Relaxed structures: amorphous SiO2/HfO2 with an oxide layer of 75% Bi and 25% Ge

Each slab has the added oxide between SiO2 below and HfO2 above. Learned potentials melted, quenched and relaxed it. DFT then relaxed only its middle, for up to 12 steps.

A slab (Bi6Ge2Hf24O109Si24), relaxed in r2SCAN:
165
Lattice="10.5 0 0 0 10.5 0 0 0 30" pbc="T T F"
O 7.487 4.775 5.482
O 4.785 4.361 5.592
O 6.222 2.207 5.754
O 9.976 4.324 5.916
O 9.567 6.902 5.947
O 2.153 3.563 5.951
Si 6.265 3.812 6.041
O 0.274 1.742 6.241
Si 8.825 5.439 6.245
O 1.538 8.068 6.168
O 9.984 9.557 6.336
O 6.051 10.086 6.314
O 8.296 1.01 6.408
Si 0.625 3.317 6.486
Si 3.409 4.463 6.474
O 2.889 5.972 6.496
O 4.306 8.141 6.571
Si 6.728 1.001 6.738
Si 10.488 8.053 6.685
Si 9.77 0.587 6.829
Si 2.859 7.511 6.936
Si 5.507 8.925 7.317
O 6.395 3.799 7.661
O 8.242 5.737 7.732
O 6.797 7.999 7.756
O 0.604 3.731 8.04
O 3.838 4.085 8.008
O 0.049 7.833 8.337
O 9.853 0.628 8.436
O 6.477 1.127 8.366
Si 7.15 6.618 8.549
O 2.609 7.785 8.52
O 4.895 9.647 8.636
Si 5.287 4.387 8.67
O 5.663 5.964 8.737
Si 1.288 8.219 9.334
Si 5.505 0.407 9.484
Si 1.136 3.597 9.596
O 1.014 9.773 9.719
Si 10.032 10.438 9.858
O 1.945 4.938 9.968
O 7.558 7.066 10.023
O 4.139 0.983 10.135
O 1.939 2.283 10.173
O 5.402 3.771 10.154
O 9.001 9.257 10.246
O 10.29 3.718 10.459
O 6.558 0.233 10.712
O 1.457 7.484 10.739
O 7.853 3.28 10.806
O 9.725 1.158 10.87
Si 8.273 8.067 11.05
Si 2.907 1.361 11.135
Si 9.303 2.704 11.185
Si 6.435 3.799 11.431
Ge 1.978 5.949 11.386
O 9.223 7.054 11.832
O 2.12 0.133 11.88
O 3.532 5.677 12.028
O 7.198 8.741 12.113
O 6.453 5.198 12.222
Si 6.845 10.354 12.273
O 3.57 2.104 12.426
O 6.112 2.611 12.463
Bi 5.147 6.875 12.506
O 9.566 2.769 12.785
O 0.914 6.027 12.797
O 0.3 8.797 12.767
Si 10.328 7.265 12.989
O 5.485 0.232 13.103
O 8.124 0.415 13.094
Si 4.954 1.813 13.239
Si 1.413 9.919 13.191
Ge 9.427 1.349 13.826
O 0.483 0.563 13.928
O 2.426 9.164 14.159
O 9.673 6.962 14.426
O 4.611 7.09 14.501
O 4.841 2.351 14.722
Bi 9.516 4.709 14.687
O 9.153 2.123 15.318
Hf 2.939 7.699 15.565
O 0.572 4.497 16.098
O 8.107 4.53 16.214
O 1.067 7.542 16.307
Bi 5.922 8.55 16.317
Si 5.133 2.322 16.353
O 7.787 7.477 16.425
Bi 9.659 8.536 16.368
O 6.692 2.21 16.691
O 4.384 0.96 16.8
Bi 1.897 2.717 16.815
O 3.815 8.84 16.759
O 2.98 6.112 16.939
O 4.284 3.567 16.984
O 5.683 6.551 17.244
Hf 8.553 2.707 17.259
O 10.493 1.79 17.679
Hf 1.002 5.922 17.661
O 9.642 6.793 17.742
Hf 7.685 5.893 17.765
Hf 4.387 5.358 18.239
O 2.046 4.177 18.4
O 9.302 4.311 18.443
O 5.857 9.309 18.387
O 9.816 9.546 18.369
Hf 4.213 0.096 18.571
O 6.251 4.471 18.58
O 2.39 9.573 18.738
O 2.514 1.589 18.755
Hf 0.767 0.304 19.067
O 8.016 2.156 19.188
O 1.388 6.837 19.396
O 7.381 6.935 19.494
O 5.16 1.477 19.593
O 4.264 6.956 19.663
Bi 9.403 8.056 20.019
Hf 6.157 3.09 20.05
Hf 6.022 8.274 20.128
Hf 2.276 3.107 20.174
Hf 9.478 3.244 20.18
Hf 2.596 8.162 20.177
O 4.177 4.038 20.349
O 0.53 1.796 20.38
O 4.275 9.46 20.605
O 0.737 4.31 20.686
O 7.702 9.326 20.667
O 0.79 9.439 20.677
O 7.787 4.174 20.779
O 2.49 3.032 22.304
O 5.992 3.028 22.302
O 9.487 3.03 22.301
O 2.494 8.281 22.308
O 5.987 8.28 22.302
O 9.489 8.279 22.305
O 2.49 0.309 22.5
O 5.988 0.308 22.501
O 9.489 0.306 22.498
O 2.49 5.559 22.498
O 5.99 5.557 22.496
O 9.49 5.558 22.499
Hf 0.739 4.447 22.786
Hf 4.239 4.445 22.785
Hf 7.739 4.445 22.785
Hf 0.739 9.696 22.789
Hf 4.238 9.694 22.79
Hf 7.737 9.695 22.786
Hf 2.489 1.782 23.889
Hf 5.989 1.782 23.889
Hf 9.488 1.783 23.886
Hf 2.491 7.03 23.89
Hf 5.99 7.031 23.887
Hf 9.49 7.031 23.89
O 0.738 0.637 24.313
O 4.237 0.635 24.315
O 7.739 0.636 24.311
O 0.736 3.078 24.26
O 4.24 3.077 24.26
O 7.739 3.079 24.263
O 0.741 5.886 24.313
O 4.241 5.884 24.311
O 7.74 5.886 24.311
O 0.738 8.327 24.264
O 4.243 8.326 24.266
O 7.737 8.328 24.261

A slab (Bi6Ge2Hf24O109Si24), relaxed in r2SCAN:
165
Lattice="10.5 0 0 0 10.5 0 0 0 30" pbc="T T F"
O 8.751 1.072 5.439
O 0.899 1.515 5.556
O 9.747 3.645 5.647
O 7.981 8.925 5.717
O 6.188 0.344 5.917
O 9.071 6.394 5.923
O 3.649 1.097 5.971
Si 9.928 2.061 6.027
Si 7.746 10.481 6.156
O 7.373 4.471 6.296
Si 8.949 4.845 6.428
Si 2.13 1.106 6.554
Si 8.864 7.868 6.598
O 10.311 8.581 6.677
Si 5.07 1.144 6.769
O 5.533 2.681 6.936
O 1.906 10.106 7.131
Si 6.373 3.944 7.446
O 9.815 1.931 7.656
O 2.064 2.247 7.688
O 8.029 0.079 7.762
O 5.334 5.141 7.787
Si 0.784 9.171 7.814
O 9.45 4.824 7.985
O 8.181 7.773 8.083
O 4.922 0.519 8.269
O 1.421 7.861 8.5
Si 9.256 0.728 8.595
O 7.304 3.575 8.74
O 10.433 10.126 8.826
O 3.167 4.187 8.936
Si 4.35 5.271 9.056
O 3.718 6.763 9.135
Si 2.384 2.801 9.151
Si 8.512 4.533 9.285
O 3.224 9.421 9.48
Si 4.098 0.273 9.61
Si 2.671 7.9 9.581
Si 8.103 7.462 9.662
O 7.818 5.894 9.778
O 8.631 1.309 9.92
O 3.247 1.631 9.923
O 1.03 2.942 9.973
O 9.476 7.939 10.424
O 5.056 4.986 10.497
O 9.33 4.085 10.581
O 6.896 8.097 10.569
O 5.122 0.039 10.829
Si 0.105 3.345 11.244
O 2.328 7.66 11.158
Si 8.715 1.176 11.518
Si 9.491 8.66 11.889
O 8.892 10.135 11.863
O 9.993 2.025 11.964
O 7.34 1.719 12.115
Si 5.137 5.104 12.12
Si 6.773 7.78 12.181
O 1.001 4.07 12.339
Si 4.792 10.147 12.357
O 6.198 6.301 12.478
Si 2.109 8.5 12.543
O 0.474 8.755 12.525
O 3.207 9.754 12.479
O 5.657 3.638 12.672
O 3.728 5.373 12.844
O 8.331 7.855 12.767
O 5.776 8.922 12.805
Bi 2.625 2.781 12.96
O 5.064 1.022 13.213
Si 6.226 2.204 13.154
O 1.433 1.271 13.803
O 2.385 7.897 14.023
O 6.853 2.365 14.629
O 9.352 0.927 14.656
O 3.051 3.511 14.834
O 0.973 5.415 14.783
Si 0.43 1.173 15.049
Bi 3.095 5.587 14.967
Bi 9.645 7.212 15.462
Ge 7.925 1.327 15.601
O 7.461 6.997 15.552
O 0.423 2.578 15.912
Bi 2.615 9.161 15.9
O 7.107 10.323 15.899
O 0.914 10.392 15.938
Ge 0.482 4.321 16.086
O 9.389 5.145 16.263
Hf 6.958 8.547 16.743
Bi 7.287 4.739 16.79
O 1.576 7.635 16.793
O 8.242 2.454 16.88
O 5.08 8.007 17.084
O 9.009 8.187 17.235
O 1.74 4.569 17.252
Bi 1.797 2.621 18.358
O 7.387 6.043 18.511
O 10.041 0.807 18.664
O 3.877 0.889 18.677
O 3.806 3.542 18.682
O 10.236 3.474 18.682
O 6.841 3.575 18.665
O 10.384 6.137 18.82
O 3.527 6.192 18.779
Hf 1.674 7.162 18.81
O 6.957 8.574 18.818
O 6.9 0.956 18.868
Hf 8.659 2.217 19.005
Hf 4.925 7.67 19.098
Hf 5.28 2.28 19.238
Hf 8.915 7.572 19.217
O 3.08 8.679 19.181
O 0.344 8.568 19.441
O 1.754 3.71 20.281
Hf 3.523 4.829 20.299
Hf 10.434 4.757 20.305
Hf 6.994 4.91 20.333
Hf 3.522 10.327 20.291
Hf 10.352 10.307 20.309
Hf 6.956 10.105 20.358
O 8.63 3.706 20.544
O 5.18 9.074 20.533
O 8.676 9.043 20.583
O 1.699 0.666 20.723
O 5.289 3.735 20.707
O 1.742 6.22 20.739
O 5.323 6.301 20.659
O 8.66 1.054 20.816
O 8.674 6.258 20.809
O 5.208 1.052 20.867
O 3.459 5.091 22.461
O 6.96 5.093 22.459
O 10.467 5.099 22.464
O 3.461 10.344 22.456
O 6.965 10.342 22.457
O 10.46 10.348 22.459
O 10.462 2.376 22.65
O 3.462 2.369 22.653
O 6.964 2.369 22.653
O 3.462 7.618 22.655
O 6.964 7.619 22.654
O 10.464 7.625 22.653
Hf 1.71 1.258 22.939
Hf 5.212 1.256 22.941
Hf 8.714 1.257 22.942
Hf 1.712 6.506 22.948
Hf 5.212 6.505 22.944
Hf 8.714 6.508 22.943
Hf 3.461 3.841 24.044
Hf 6.963 3.84 24.042
Hf 10.463 3.842 24.045
Hf 3.463 9.092 24.041
Hf 6.964 9.092 24.042
Hf 10.463 9.095 24.043
O 1.713 5.135 24.424
O 5.211 5.134 24.417
O 8.71 5.134 24.414
O 1.711 10.387 24.412
O 5.212 10.384 24.413
O 8.711 10.385 24.417
O 1.71 2.693 24.468
O 5.213 2.692 24.467
O 8.714 2.693 24.47
O 1.713 7.946 24.471
O 5.213 7.944 24.468
O 8.714 7.943 24.47

A slab (Bi6Ge2Hf24O109Si24), relaxed in r2SCAN:
165
Lattice="10.5 0 0 0 10.5 0 0 0 30" pbc="T T F"
O 8.5 3.417 5.108
O 6.526 1.433 5.626
Si 7.221 2.867 6.027
O 3.839 0.305 6.196
O 5.876 3.805 6.24
Si 9.366 3.855 6.497
Si 5.399 0.698 6.592
O 9.153 5.465 6.649
O 0.466 3.497 6.717
O 6.089 9.77 6.86
O 1.533 9.385 7.047
Si 2.679 0.043 7.343
O 3.312 3.668 7.34
O 8.234 2.994 7.379
O 7.688 7.738 7.438
O 1.906 1.447 7.575
Si 1.785 3.06 7.642
Si 4.943 3.433 7.551
O 5.182 1.82 7.782
Si 8.811 6.591 7.77
O 10.291 7.312 7.963
Si 6.584 8.789 8.027
Si 1.046 8.331 8.226
O 5.242 8.067 8.65
O 5.672 4.279 8.73
O 2.461 7.602 8.669
O 3.459 9.999 8.689
O 8.081 5.749 8.968
O 1.367 3.552 9.139
O 7.314 9.8 9.076
Si 3.756 8.474 9.221
O 0.505 9.265 9.44
Si 6.895 4.875 9.678
O 7.025 1.184 10.511
O 7.569 3.709 10.595
Si 7.408 10.129 10.604
Si 1.421 3.971 10.743
O 6.287 5.916 10.774
O 3.826 8.48 10.81
Si 10.46 9.4 10.96
O 1.123 5.542 11.097
O 8.836 9.59 11.125
O 2.831 3.596 11.445
Si 7.537 2.354 11.456
O 6.248 9.426 11.462
O 0.554 0.295 11.555
O 0.43 2.994 11.56
O 0.377 8.046 11.701
Si 4.852 8.817 11.999
O 8.878 1.766 12.072
Si 10.458 1.629 12.263
Si 5.838 5.917 12.316
Si 1.068 6.699 12.314
O 4.61 4.938 12.513
O 6.584 2.366 12.743
O 5.364 7.417 12.708
Si 3.435 3.914 12.915
O 2.499 7.098 12.929
O 4.256 9.594 13.241
O 6.958 5.551 13.439
O 4.181 2.574 13.452
O 0.093 6.148 13.486
O 0.151 1.466 13.862
Si 5.659 2.409 14.019
O 2.583 4.35 14.217
Bi 7.04 9.714 14.336
Bi 3.664 7.837 14.595
O 8.745 8.596 14.755
O 5.503 1.114 15.039
O 6.334 3.544 15.001
Si 6.457 5.215 14.968
O 8.208 0.959 15.088
Si 9.806 1.192 15.233
O 4.909 5.663 15.168
Bi 0.366 5.714 15.476
O 6.021 8.626 15.865
O 3.092 9.834 15.949
O 3.149 2.309 16.037
O 2.363 6.318 15.96
O 10.422 10.329 15.959
Ge 3.994 0.781 16.064
Hf 3.468 4.458 16.137
O 7.412 5.849 16.097
Si 9.548 8.927 16.106
O 10.12 2.458 16.215
O 0.095 7.698 16.312
Bi 6.63 2.235 17.263
Hf 6.63 7.376 17.312
O 5.078 3.764 17.428
O 8.534 9.077 17.374
O 1.966 4.246 17.515
O 4.934 0.755 17.598
Bi 1.17 2.123 17.608
O 5.078 6.382 17.824
Bi 1.912 8.377 17.775
O 10.197 0.953 18.927
O 2.647 6.709 18.908
O 7.226 3.53 19.038
O 7.319 6.122 19.039
O 6.658 8.674 19.042
O 7.056 0.804 19.15
O 0.085 8.752 19.142
O 3.605 9.111 19.14
O 0.066 3.504 19.187
Hf 5.432 4.851 19.239
O 10.481 6.035 19.201
Hf 8.889 10.035 19.308
Hf 1.718 4.928 19.548
Hf 5.226 10.182 19.453
O 3.604 3.839 19.722
Hf 8.87 4.941 19.661
O 2.029 1.366 20.327
O 4.885 1.421 20.564
O 5.153 6.465 20.58
Hf 0.046 2.088 20.702
Hf 7.075 2.262 20.738
Hf 0.109 7.516 20.742
Hf 6.961 7.476 20.714
Hf 3.373 7.665 20.679
Ge 3.343 2.422 20.846
O 8.794 1.041 20.976
O 8.702 8.861 20.999
O 5.742 3.839 21.115
O 1.778 6.291 21.111
O 8.756 6.324 21.084
O 1.676 3.626 21.231
O 8.806 3.571 21.152
O 1.761 8.827 21.216
O 5.319 9.015 21.178
O 0.04 2.518 22.81
O 3.537 2.511 22.811
O 7.034 2.514 22.814
O 0.038 7.768 22.811
O 3.539 7.762 22.802
O 7.038 7.766 22.807
O 0.037 5.045 23.008
O 3.538 5.037 22.999
O 7.039 5.041 23.001
O 0.04 10.294 22.997
O 3.54 10.289 23.005
O 7.04 10.294 23
Hf 1.785 3.926 23.293
Hf 5.288 3.922 23.293
Hf 8.789 3.928 23.295
Hf 1.788 9.176 23.289
Hf 5.29 9.176 23.289
Hf 8.79 9.177 23.289
Hf 0.04 1.261 24.391
Hf 3.539 1.26 24.396
Hf 7.039 1.259 24.395
Hf 0.039 6.515 24.396
Hf 3.539 6.51 24.386
Hf 7.039 6.513 24.39
O 1.787 0.111 24.818
O 5.292 0.113 24.817
O 8.79 0.111 24.817
O 1.785 2.553 24.768
O 5.284 2.555 24.771
O 8.791 2.553 24.765
O 1.791 5.364 24.819
O 5.289 5.363 24.813
O 8.786 5.365 24.824
O 1.791 7.805 24.762
O 5.288 7.804 24.761
O 8.788 7.807 24.763

A slab (Bi6Ge2Hf24O109Si24), relaxed in r2SCAN:
165
Lattice="10.5 0 0 0 10.5 0 0 0 30" pbc="T T F"
O 1.021 2.878 5.519
O 8.848 3.365 5.499
O 9.662 0.844 5.65
O 8.934 8.699 5.646
O 3.728 3.622 5.685
O 1.872 5.429 5.706
O 8.555 5.945 5.729
O 5.6 1.878 5.987
Si 10.038 2.383 6.039
O 6.349 4.383 5.981
Si 2.183 3.877 6.114
Si 7.954 4.515 6.245
O 3.03 7.819 6.333
Si 5.149 3.364 6.433
Si 9.135 7.288 6.448
Si 8.817 10.15 6.381
O 4.617 9.996 6.502
O 7.244 10.468 6.498
O 0.26 7.228 6.626
Si 1.817 6.752 6.661
Si 5.798 0.552 6.878
Si 4.233 8.568 7.168
O 5.679 7.827 7.363
O 10.024 2.492 7.667
O 2.139 3.711 7.735
O 8.223 7.359 7.807
O 8.171 4.303 7.861
O 9.385 9.998 7.883
O 4.959 3.397 8.06
O 2.187 6.271 8.173
O 5.723 0.973 8.46
Si 6.803 7.678 8.532
Si 9.48 3.697 8.609
O 0.044 4.913 8.711
O 3.749 8.803 8.682
O 1.15 9.013 8.68
Si 1.66 4.864 8.768
Si 5.283 2.328 9.224
Si 10.202 9.527 9.164
O 6.39 6.463 9.525
O 7.016 9.004 9.505
Si 2.474 8.765 9.653
O 3.853 2.164 9.979
O 1.226 2.264 9.987
O 10.147 0.35 10.091
O 9.256 2.969 10.053
O 2.373 4.509 10.187
O 9.433 8.499 10.193
O 6.371 2.779 10.259
Si 2.57 2.913 10.533
Si 10.316 1.826 10.635
O 2.483 7.408 10.57
O 2.568 9.962 10.741
Si 7.963 8.874 10.86
Si 6.382 6.402 11.16
O 4.82 6.478 11.631
O 7.289 7.66 11.674
O 7.149 5.154 11.775
Si 3.338 7.043 11.929
O 8.114 10.103 11.953
O 2.583 2.712 12.149
Bi 7.285 3.139 12.104
O 10.246 1.947 12.229
Si 3.053 9.966 12.3
O 4.349 0.463 12.426
O 3.515 8.47 12.72
Bi 0.463 5.315 12.82
O 2.464 6.079 12.889
Ge 4.054 2.082 12.985
O 5.329 3.2 13.069
O 1.863 10.492 13.233
Si 8.126 10.293 13.601
Hf 0.977 1.691 13.828
O 7.305 1.168 14.049
O 0.824 3.763 14.147
O 7.196 9.018 14.095
O 10.441 6.589 14.35
O 9.56 10.425 14.371
O 3.137 2.045 14.492
O 8.128 3.632 14.583
Si 7.429 2.336 15.243
Bi 1.538 7.604 15.241
O 5.28 10.389 15.643
O 0.451 1.691 15.739
Ge 6.496 9.118 15.677
O 6.01 2.659 15.959
Bi 4.054 3.294 15.996
Bi 10 3.728 16.172
O 8.493 1.862 16.396
Hf 9.718 0.174 16.594
O 1.726 5.961 16.551
O 7.894 9.592 16.636
O 0.441 8.83 16.713
O 5.987 7.89 16.819
O 3.205 9.447 16.869
Si 4.342 0.085 16.967
O 3.599 1.571 17.095
Bi 6.897 5.915 17.574
O 0.944 3.589 17.984
O 0.64 0.548 18.11
O 8.534 4.377 18.061
O 5.432 0.061 18.251
Hf 1.758 9.11 18.303
Hf 1.922 5.43 18.415
O 8.724 0.176 18.543
O 3.395 3.871 18.492
O 8.13 7.4 18.544
O 2.853 7.344 18.685
Hf 7.284 9.274 18.678
Hf 2.026 2.042 18.817
O 2.852 0.143 19.06
O 5.504 5.878 19.21
O 0.379 6.114 19.371
O 6.396 3.377 19.672
O 0.363 8.936 19.826
Hf 8.291 3.735 19.891
O 5.7 8.806 19.968
Hf 9.978 0.379 20.117
Hf 4.596 3.924 20.113
Hf 4.298 7.282 20.118
Hf 9.53 7.292 20.12
Hf 4.449 0.024 20.159
O 0.868 1.82 20.345
O 3.709 2.065 20.423
O 8.383 9.092 20.547
O 8.587 1.891 20.613
O 3.291 5.503 20.61
O 8.388 5.59 20.654
O 3.281 8.976 20.72
O 4.462 0.262 22.27
O 9.71 0.259 22.251
O 4.46 3.76 22.27
O 9.71 3.754 22.255
O 4.463 7.256 22.269
O 9.71 7.259 22.253
O 7.181 3.756 22.448
O 7.182 7.255 22.445
O 1.934 0.258 22.458
O 7.181 0.255 22.454
O 1.936 3.754 22.46
O 1.937 7.259 22.459
Hf 8.299 2.006 22.733
Hf 8.3 5.506 22.733
Hf 8.299 9.005 22.732
Hf 3.052 2.006 22.756
Hf 3.053 5.507 22.753
Hf 3.051 9.009 22.752
Hf 0.458 0.256 23.841
Hf 0.462 3.753 23.843
Hf 5.718 3.755 23.849
Hf 0.461 7.257 23.84
Hf 5.719 7.253 23.848
Hf 5.717 0.254 23.852
O 4.423 2.01 24.229
O 9.667 2.005 24.208
O 4.422 5.507 24.229
O 9.668 5.507 24.207
O 4.422 9.009 24.224
O 9.666 9.011 24.206
O 1.609 2.003 24.277
O 6.866 2.007 24.266
O 1.608 5.506 24.27
O 6.866 5.506 24.264
O 1.607 9.006 24.273
O 6.865 9 24.266

A slab (Bi6Ge2Hf24O109Si24), relaxed in r2SCAN:
165
Lattice="10.5 0 0 0 10.5 0 0 0 30" pbc="T T F"
O 0.013 8.662 5.342
O 0.058 4.29 5.35
O 8.322 10.027 5.421
O 9.067 2.102 5.458
O 1.52 6.485 5.593
O 8.272 7.332 5.616
O 6.614 1.457 5.74
O 2.605 4.09 5.715
O 2.578 8.879 5.682
O 8.034 4.657 5.812
Si 9.26 3.594 6.019
Si 9.034 8.709 5.992
Si 8.101 0.973 6.095
Si 1.323 4.971 6.09
Si 1.286 8.006 6.07
O 4.821 10.1 6.105
O 4.25 2.17 6.199
O 4.728 7.453 6.236
O 4.949 4.838 6.538
Si 3.943 8.838 6.532
Si 5.319 1.043 6.595
Si 3.852 3.66 6.627
Si 8.076 6.075 6.619
Si 5.199 6.271 7.242
O 6.773 6.34 7.503
O 9.481 3.463 7.636
O 9.126 8.83 7.616
O 8.233 0.871 7.717
O 1.112 4.947 7.718
O 9.29 6.03 7.701
O 1.049 8.034 7.683
O 3.565 8.89 8.111
O 5.707 0.946 8.185
O 3.523 3.583 8.188
Si 10.117 4.784 8.34
Si 10.39 8.672 8.619
O 4.507 6.543 8.689
Si 7.152 0.854 8.937
O 1.491 1.993 8.964
O 0.221 10.195 9.091
Si 4.152 7.983 9.322
Si 2.673 3.129 9.481
O 5.56 8.557 9.847
O 7.607 10.001 9.756
O 9.806 5.07 9.914
O 10.46 7.706 9.912
Si 0.934 0.83 9.974
O 6.79 1.987 10.054
O 1.947 4.316 10.289
O 7.857 7.271 10.324
O 3.93 2.54 10.373
Si 7.028 8.664 10.471
O 3.177 7.995 10.608
O 2.12 0.244 10.889
Si 5.354 2.024 10.93
Si 8.709 5.987 10.894
O 10.396 1.502 11.048
Bi 1.153 6.266 11.01
O 7.584 4.874 11.258
O 5.063 0.512 11.444
Bi 3.497 9.746 11.975
O 5.876 3.044 12.097
O 9.728 6.274 12.101
O 6.825 8.909 12.082
Si 7.334 3.709 12.346
Si 9.613 1.409 12.441
O 8.531 2.607 12.455
O 8.887 10.457 12.523
Si 7.553 9.849 13.18
O 6.717 0.652 13.73
O 0.008 1.445 13.811
O 7.337 4.376 13.836
O 7.83 8.911 14.459
O 4.475 10.048 14.533
Si 5.503 0.777 14.797
O 4.855 2.241 14.914
Bi 7.167 6.9 14.996
O 1.888 2.654 15.233
Si 0.388 2.092 15.277
Bi 7.599 2.998 15.39
O 9.77 3.253 15.569
O 1.087 6.133 15.983
O 3.323 7.754 15.966
O 8.863 7.164 16.2
O 6.013 0.424 16.32
Hf 3.506 2.861 16.34
O 3.563 4.813 16.372
Hf 4.36 9.344 16.423
Bi 9.473 9.422 16.36
O 0.318 0.976 16.503
O 6.056 7.882 16.499
O 7 4.544 16.57
Ge 2.673 6.291 16.637
O 3.107 0.291 17.017
Bi 9.907 5.402 17.006
O 8.129 10.057 17.864
O 2.352 2.555 18.049
O 5.022 2.685 17.953
O 0.289 9.201 18.117
Hf 1.5 0.557 18.284
O 5.307 9.476 18.325
Hf 6.37 0.859 18.391
O 5.149 5.866 18.422
O 2.6 6.681 18.395
O 7.633 2.525 18.542
O 7.734 5.934 18.486
Hf 6.343 7.53 18.479
Hf 6.485 4.307 18.625
O 0.011 6.64 18.686
O 2.456 9.309 19.18
Ge 1.261 7.851 19.251
O 10.155 0.918 19.409
O 9.827 4.303 19.429
Hf 3.576 2.663 19.646
O 7.928 8.013 19.625
Hf 8.993 9.664 19.838
O 4.846 1 19.906
Hf 9.163 2.576 19.91
O 7.279 0.307 20.124
Hf 3.861 5.935 20.05
Hf 9.055 6.203 20.105
O 5.002 7.72 20.071
Hf 4.215 9.558 20.144
O 5.014 4.097 20.213
O 2.191 1.275 20.26
O 2.519 4.339 20.507
O 7.488 4.619 20.604
O 10.477 8.228 20.551
O 2.312 7.189 20.756
O 8.204 2.112 21.593
O 0.243 2.535 21.663
O 10.495 5.727 21.789
O 3.206 9.999 21.804
O 8.291 6.842 21.899
O 4.875 6.056 22.015
O 8.463 9.673 21.954
O 5.779 9.43 22.096
Hf 1.668 0.88 22.296
Hf 1.382 4.225 22.261
Hf 6.366 4.538 22.282
Hf 6.808 0.776 22.364
O 5.671 2.616 22.436
Hf 1.274 7.487 22.518
O 0.816 9.456 22.632
O 2.695 2.776 22.788
Hf 6.946 7.959 23.043
Hf 9.366 2.461 23.206
O 7.999 3.956 23.328
O 2.31 5.682 23.267
Hf 9.154 5.769 23.424
Hf 4.154 9.596 23.499
O 6.876 6.032 23.73
O 2.857 8.009 23.725
Hf 9.539 9.739 23.665
O 0.186 1.011 23.817
O 10.462 4.149 23.849
Hf 4.164 6.269 23.83
O 8.188 0.917 23.872
Hf 4.281 2.366 23.869
O 10.237 7.429 23.909
O 2.959 0.658 24.029
O 5.472 0.677 23.989
O 4.612 4.316 24.344
O 5.243 7.982 24.263
O 8.005 8.717 24.436
